Relaxed surfaces of SrErAl3SiO3N4 (P63mc)

Miller indices refer to the conventional cell with roughly a = 6.1 Å, c = 10.1 Å. A slab's termination, or an adsorbate's site, needn't be the most stable one. Unless it was free, the lattice is the bulk crystal's, which may come from another functional.

A (10-10) slab (12 Al, 4 Er, 16 N, 12 O, 4 Si and 4 Sr atoms), relaxed in r2SCAN with the first 20 atoms held:
52
Lattice="6.0471 0 0 0 10.0368 0 0 0 25.9848" pbc="T T F"
N 1.622 5.015 11.183
N 4.426 5.015 11.183
Al 1.522 6.832 11.241
Al 4.525 6.832 11.241
N 3.024 10.033 11.993
Al 3.024 1.814 12.108
Er 0 3.802 12.12
Sr 0 9.971 12.12
O 1.416 7.399 12.937
O 4.631 7.399 12.937
O 1.608 2.38 13.048
O 4.439 2.38 13.048
Sr 3.024 4.953 13.865
Al 0 6.832 13.877
Er 3.024 8.82 13.865
N 0 5.015 13.992
Al 1.501 1.814 14.744
Al 4.546 1.814 14.744
N 1.402 10.033 14.801
N 4.645 10.033 14.801
O 1.445 7.198 7.985
O 4.602 7.198 7.985
Al 3.024 6.697 8.51
Sr 0 5.25 8.604
Er 0 8.593 8.639
N 3.024 4.849 8.677
N 1.563 0.039 9.623
N 4.484 0.039 9.623
Al 1.545 1.794 9.626
Al 4.502 1.794 9.626
O 0 2.621 9.729
Si 3.024 4.485 10.307
N 3.024 2.626 10.387
N 3.024 7.647 10.409
Si 3.024 9.431 10.355
O 0 7.503 10.587
O 3.024 2.485 15.398
N 0 2.629 15.576
Si 0 4.413 15.63
N 0 7.644 15.598
Si 0 9.503 15.678
O 3.024 7.639 16.256
N 1.461 5.057 16.361
N 4.587 5.057 16.361
Al 1.478 6.812 16.358
Al 4.569 6.812 16.358
Er 3.024 3.574 17.346
N 0 9.868 17.308
Sr 3.024 0.232 17.381
Al 0 1.679 17.475
O 1.578 2.18 17.999
O 4.469 2.18 17.999

A (11-20) slab (24 Al, 8 Er, 32 N, 24 O, 8 Si and 8 Sr atoms), relaxed in r2SCAN:
104
Lattice="10.0368 0 0 0 10.4739 0 0 0 27.7138" pbc="T T F"
N 10.02 4.747 7.919
N 5.001 5.727 7.919
O 2.56 2.842 8.114
Al 1.661 4.325 8.056
Al 6.68 6.149 8.056
O 7.578 7.632 8.114
Al 1.901 1.716 9.304
Er 8.931 3.538 9.306
Sr 4.706 3.678 9.334
Sr 9.725 6.796 9.334
Er 3.912 6.936 9.306
Al 6.919 8.758 9.304
N 2.692 0.042 9.411
N 0.071 1.564 9.442
O 2.402 5.227 9.445
O 7.42 5.247 9.445
N 5.09 8.91 9.442
N 7.71 10.432 9.411
Si 9.355 0.111 9.621
Si 4.336 10.362 9.621
N 5.071 1.151 10.418
N 0.053 9.323 10.418
Al 6.863 0.939 10.717
Al 1.845 9.535 10.717
O 2.319 2.709 10.814
O 7.338 7.765 10.814
Al 1.797 4.407 10.922
Al 6.815 6.066 10.922
O 7.504 2.58 10.974
N 10.009 4.394 11.041
N 4.991 6.08 11.041
O 2.486 7.894 10.974
O 7.319 0.091 12.263
Er 3.771 1.757 12.261
Er 8.79 8.717 12.261
O 2.301 10.382 12.263
Sr 0.009 1.976 12.448
Al 6.846 3.492 12.355
N 5.017 3.616 12.399
N 2.615 5.245 12.426
Si 4.424 5.227 12.426
N 7.633 5.229 12.426
Si 9.443 5.247 12.426
N 10.035 6.858 12.399
Al 1.828 6.982 12.355
Sr 5.027 8.497 12.448
Al 6.821 0.842 13.792
O 7.388 2.551 13.791
N 10.012 4.436 13.832
N 4.993 6.038 13.832
O 2.37 7.923 13.791
Al 1.803 9.632 13.792
N 4.993 0.801 13.882
O 2.37 2.686 13.923
Al 1.803 4.395 13.921
Al 6.821 6.079 13.921
O 7.388 7.788 13.923
N 10.012 9.673 13.882
N 2.615 0.008 15.288
Si 9.443 0.01 15.288
N 10.035 1.621 15.315
Sr 5.027 3.261 15.266
Sr 0.009 7.213 15.266
N 5.017 8.853 15.315
Si 4.424 10.464 15.288
N 7.633 10.466 15.288
Al 1.828 1.745 15.359
Al 6.846 8.729 15.359
Er 8.79 3.48 15.453
O 2.301 5.145 15.45
O 7.319 5.328 15.45
Er 3.771 6.994 15.453
N 4.991 0.843 16.673
O 2.486 2.657 16.74
O 7.504 7.817 16.74
N 10.009 9.631 16.673
Al 6.815 0.829 16.792
Al 1.797 9.644 16.792
O 7.338 2.528 16.9
O 2.319 7.946 16.9
Al 1.845 4.298 16.997
Al 6.863 6.176 16.997
N 0.053 4.086 17.296
N 5.071 6.388 17.296
Si 4.336 5.125 18.093
Si 9.355 5.348 18.093
O 7.42 0.01 18.269
N 5.09 3.673 18.272
N 7.71 5.195 18.302
N 2.692 5.279 18.302
N 0.071 6.801 18.272
O 2.402 10.464 18.269
Sr 9.725 1.559 18.38
Er 3.912 1.699 18.408
Al 6.919 3.521 18.409
Al 1.901 6.953 18.409
Er 8.931 8.775 18.408
Sr 4.706 8.915 18.38
O 7.578 2.395 19.599
O 2.56 8.079 19.599
Al 6.68 0.912 19.658
Al 1.661 9.562 19.658
N 5.001 0.49 19.794
N 10.02 9.984 19.794

A (21-30) slab (36 Al, 12 Er, 48 N, 36 O, 12 Si and 12 Sr atoms), relaxed in r2SCAN with the first 56 atoms held:
156
Lattice="10.0368 0 0 0 15.9991 0 0 0 27.3182" pbc="T T F"
O 2.38 14.321 11.575
O 2.38 6.176 11.701
O 7.399 6.394 11.659
O 7.399 14.249 11.785
N 5.015 12.488 11.914
Sr 4.953 4.571 12.01
Er 8.82 4.571 12.01
Al 6.832 12.563 12
N 10.033 10.898 12.22
Al 1.814 2.845 12.342
Al 1.814 10.861 12.328
N 10.033 2.732 12.363
O 7.399 9.07 12.586
N 2.627 1.143 12.669
Si 4.446 1.143 12.669
N 7.645 1.143 12.669
Si 9.465 1.143 12.669
O 2.38 9.215 12.753
Al 6.832 7.424 13.011
Al 6.832 15.44 12.997
N 5.015 15.552 12.975
N 5.015 7.387 13.119
Al 1.814 5.722 13.338
Er 3.802 13.714 13.329
Sr 9.971 13.714 13.329
N 10.033 5.797 13.425
O 2.38 4.036 13.554
O 7.399 12.108 13.638
O 2.38 11.89 13.68
O 7.399 3.963 13.764
N 5.015 2.203 13.893
Al 6.832 2.278 13.98
Sr 4.953 10.285 13.989
Er 8.82 10.285 13.989
N 10.033 0.613 14.199
Al 1.814 0.575 14.307
N 10.033 8.446 14.343
Al 1.814 8.559 14.321
N 2.627 6.857 14.649
Si 4.446 6.857 14.649
N 7.645 6.857 14.649
Si 9.465 6.857 14.649
O 7.399 14.784 14.565
O 2.38 14.929 14.733
Al 6.832 5.154 14.976
N 5.015 5.267 14.955
Al 6.832 13.138 14.99
N 5.015 13.101 15.098
Er 3.802 3.428 15.309
Sr 9.971 3.428 15.309
Al 1.814 11.436 15.318
N 10.033 11.511 15.404
O 2.38 9.75 15.534
O 7.399 1.823 15.618
O 2.38 1.605 15.659
O 7.399 9.677 15.743
O 7.221 10.595 7.829
O 7.581 2.783 8.009
N 5.074 0.811 8.127
N 10.033 7.3 8.116
Al 6.753 1.261 8.234
Er 8.755 9.263 8.252
Sr 5.072 9.478 8.331
N 9.901 15.853 8.281
Al 1.753 7.378 8.425
Al 1.52 15.435 8.556
O 2.533 8.929 8.712
N 7.665 5.76 8.765
N 2.676 5.899 8.82
O 7.163 13.643 8.782
O 2.411 13.965 8.836
Si 9.304 5.998 8.891
Al 6.792 11.972 8.91
Al 6.898 4.054 8.994
Si 4.336 5.699 9.046
N 5.037 4.224 9.054
N 4.957 11.78 9.089
Sr 4.915 14.518 9.236
Er 3.923 2.106 9.34
Sr 9.752 1.967 9.43
Al 1.8 10.346 9.45
N 0.04 10.279 9.542
O 2.296 0.598 9.72
N 5.072 7.025 9.734
O 7.502 0.751 9.78
Er 8.725 14.757 9.806
O 7.539 8.529 9.886
Al 6.873 6.866 9.993
N 0.042 5.2 10.113
Al 1.841 5.123 10.321
Al 1.821 13.193 10.308
N 0.025 13.022 10.454
O 7.314 3.458 10.685
N 2.633 11.412 10.679
Si 4.474 11.443 10.67
N 7.659 11.407 10.686
Si 9.449 11.483 10.713
O 2.414 3.531 10.781
N 5.019 9.81 11.027
Al 6.851 9.77 11.048
Al 6.819 1.754 11.062
N 5.006 1.833 11.208
Al 1.799 0 11.355
N 10.018 0.043 11.497
Er 3.836 8.007 11.454
Sr 9.837 8.102 11.706
Sr 4.819 15.897 15.612
N 4.999 7.957 15.822
Er 8.855 15.992 15.865
Al 6.817 7.999 15.963
N 10.024 6.167 16.11
Al 1.8 6.246 16.256
N 0.001 14.189 16.292
Al 1.833 14.228 16.27
O 7.432 4.469 16.537
O 2.295 4.541 16.633
Si 4.43 12.515 16.605
N 2.641 12.592 16.632
N 7.651 12.587 16.639
Si 9.492 12.556 16.648
N 5.044 10.976 16.864
Al 6.859 2.877 16.997
Al 6.839 10.806 17.01
N 5.061 2.799 17.206
Al 1.855 1.134 17.325
O 2.52 15.47 17.432
O 2.484 7.248 17.539
Er 3.707 9.242 17.512
N 0.054 0.975 17.584
O 7.315 7.402 17.598
N 5.058 13.719 17.776
Sr 4.734 6.033 17.888
Al 6.819 13.653 17.868
Er 8.941 5.894 17.978
Sr 9.933 9.481 18.082
N 9.976 12.219 18.229
Si 9.354 2.3 18.273
N 0.018 3.776 18.264
Al 1.88 3.946 18.324
Si 4.285 2.002 18.427
Al 1.774 12.026 18.408
N 7.695 2.101 18.499
O 7.429 10.033 18.483
O 2.145 10.356 18.536
N 2.647 2.24 18.553
O 7.551 15.069 18.607
Al 6.538 8.563 18.763
Al 6.772 0.622 18.893
N 4.882 8.146 19.037
Sr 0.054 14.521 18.987
Al 1.735 6.739 19.084
Er 3.736 14.735 19.066
N 5.015 0.699 19.202
N 0.056 7.188 19.191
O 2.563 5.216 19.309
O 2.203 13.403 19.49

A (0001) slab (24 Al, 8 Er, 32 N, 24 O, 8 Si and 8 Sr atoms), relaxed in r2SCAN with the first 56 atoms held:
104
Lattice="6.0471 0 0 0 10.4739 0 0 0 35.4736" pbc="T T F"
Er 3.024 1.746 12.718
Er 0 6.983 12.718
Si 0 0 13.363
Si 3.024 5.237 13.363
N 1.402 0.809 13.932
N 4.645 0.809 13.932
Sr 0 3.491 13.869
N 3.024 3.618 13.932
N 1.622 6.046 13.932
N 4.426 6.046 13.932
Sr 3.024 8.728 13.869
N 0 8.855 13.932
Al 1.501 0.867 15.749
Al 4.546 0.867 15.749
Al 3.024 3.503 15.749
Al 1.522 6.104 15.749
Al 4.525 6.104 15.749
Al 0 8.74 15.749
O 3.024 0.111 16.315
O 1.608 2.563 16.315
O 4.439 2.563 16.315
O 0 5.348 16.315
O 1.416 7.8 16.315
O 4.631 7.8 16.315
N 0 0 16.562
N 3.024 5.237 16.562
Er 0 3.491 17.737
Er 3.024 8.728 17.737
Si 0 0 18.381
Si 3.024 5.237 18.381
Sr 3.024 1.746 18.888
Sr 0 6.983 18.888
N 0 1.619 18.95
N 1.622 4.428 18.95
N 4.426 4.428 18.95
N 3.024 6.856 18.95
N 1.402 9.664 18.95
N 4.645 9.664 18.95
Al 0 1.734 20.768
Al 1.522 4.37 20.768
Al 4.525 4.37 20.768
Al 3.024 6.971 20.768
Al 1.501 9.607 20.768
Al 4.546 9.607 20.768
O 1.416 2.674 21.334
O 4.631 2.674 21.334
O 0 5.126 21.334
O 1.608 7.911 21.334
O 4.439 7.911 21.334
O 3.024 10.363 21.334
N 0 0 21.58
N 3.024 5.237 21.58
Er 3.024 1.746 22.755
Er 0 6.983 22.755
Si 0 0 23.4
Si 3.024 5.237 23.4
Er 3.024 8.792 7.755
Si 0 10.431 8.422
Si 3.024 5.267 8.694
Sr 3.024 2.092 8.829
N 3.024 6.938 8.845
N 0 1.551 8.857
N 1.596 4.495 8.919
N 4.451 4.495 8.919
Sr 0 6.597 8.893
N 1.417 9.571 8.877
N 4.631 9.571 8.877
Al 0 1.725 10.643
Al 1.503 4.348 10.734
Al 4.544 4.348 10.734
Al 1.501 9.599 10.731
Al 4.546 9.599 10.731
Al 3.024 6.994 10.75
O 1.426 2.653 11.238
O 4.621 2.653 11.238
O 0 5.127 11.284
O 1.596 7.894 11.267
O 4.451 7.894 11.267
O 3.024 10.334 11.289
N 3.024 5.238 11.522
N 0 10.466 11.517
Sr 0 3.557 23.804
N 1.36 0.881 23.947
N 4.687 0.881 23.947
N 3.024 3.597 23.938
N 1.586 5.957 23.978
N 4.461 5.957 23.978
N 0 8.885 23.996
Sr 3.024 8.689 24.531
Al 1.478 0.826 25.823
Al 4.569 0.826 25.823
Al 3.024 3.55 25.782
Al 1.57 6.092 25.875
Al 4.477 6.092 25.875
Al 0 8.752 25.942
O 3.024 0.154 26.173
O 1.428 7.779 26.22
O 4.619 7.779 26.22
O 1.545 2.615 26.303
O 4.502 2.615 26.303
O 0 5.211 26.354
N 0 0.055 26.53
N 3.024 5.174 26.566
Er 0 3.442 27.378
